Relaxed crystal structures

Sr16Ge3As2Te7 (P1), relaxed in r2SCAN+rVV10:
{"group": "P1", "cell": {"a": 9.691, "b": 9.69, "c": 9.921, "alpha": 90.34, "beta": 89.95, "gamma": 89.99}, "sites": [["Sr", "1a", 0.935, 0.188, 0.295], ["Sr", "1a", 0.0788, 0.8065, 0.2995], ["Sr", "1a", 0.1978, 0.0647, 0.7068], ["Sr", "1a", 0.8162, 0.929, 0.704], ["Sr", "1a", 0.5742, 0.1921, 0.4426], ["Sr", "1a", 0.446, 0.812, 0.4576], ["Sr", "1a", 0.3335, 0.07, 0.0452], ["Sr", "1a", 0.6966, 0.9441, 0.0492], ["Sr", "1a", 0.4449, 0.6809, 0.7925], ["Sr", "1a", 0.5749, 0.3027, 0.8057], ["Sr", "1a", 0.6961, 0.5482, 0.201], ["Sr", "1a", 0.3318, 0.4281, 0.2051], ["Sr", "1a", 0.0783, 0.6834, 0.9607], ["Sr", "1a", 0.9334, 0.3091, 0.9638], ["Sr", "1a", 0.819, 0.5618, 0.5433], ["Sr", "1a", 0.1956, 0.4319, 0.5412], ["As", "1a", 0.0143, -0.0024, 0.0024], ["Ge", "1a", 0.5068, -0.0064, 0.7503], ["Ge", "1a", 0.5072, 0.5001, 0.5015], ["Ge", "1a", 0.014, 0.4965, 0.2491], ["As", "1a", 0.6255, 0.245, 0.1236], ["Te", "1a", 0.3966, 0.7495, 0.1243], ["Te", "1a", 0.2529, 0.3824, 0.8745], ["Te", "1a", 0.7631, 0.6148, 0.8753], ["Te", "1a", 0.1187, 0.7481, 0.6303], ["Te", "1a", 0.8958, 0.2455, 0.6296], ["Te", "1a", 0.7628, 0.8835, 0.3742], ["Te", "1a", 0.2538, 0.1077, 0.3752]]}

Sr5GeTe3 (Cmcm), relaxed in r2SCAN+rVV10:
{"group": "Cmcm", "cell": {"a": 4.616, "b": 15.492, "c": 19.078}, "sites": [["Sr", "4c", 0, 0.1535, 0.25], ["Sr", "8f", 0, 0.363, 0.5571], ["Sr", "8f", 0, 0.0784, 0.6554], ["Ge", "4c", 0, 0.5182, 0.25], ["Te", "4a", 0, 0, 0], ["Te", "8f", 0, 0.275, 0.1061]]}
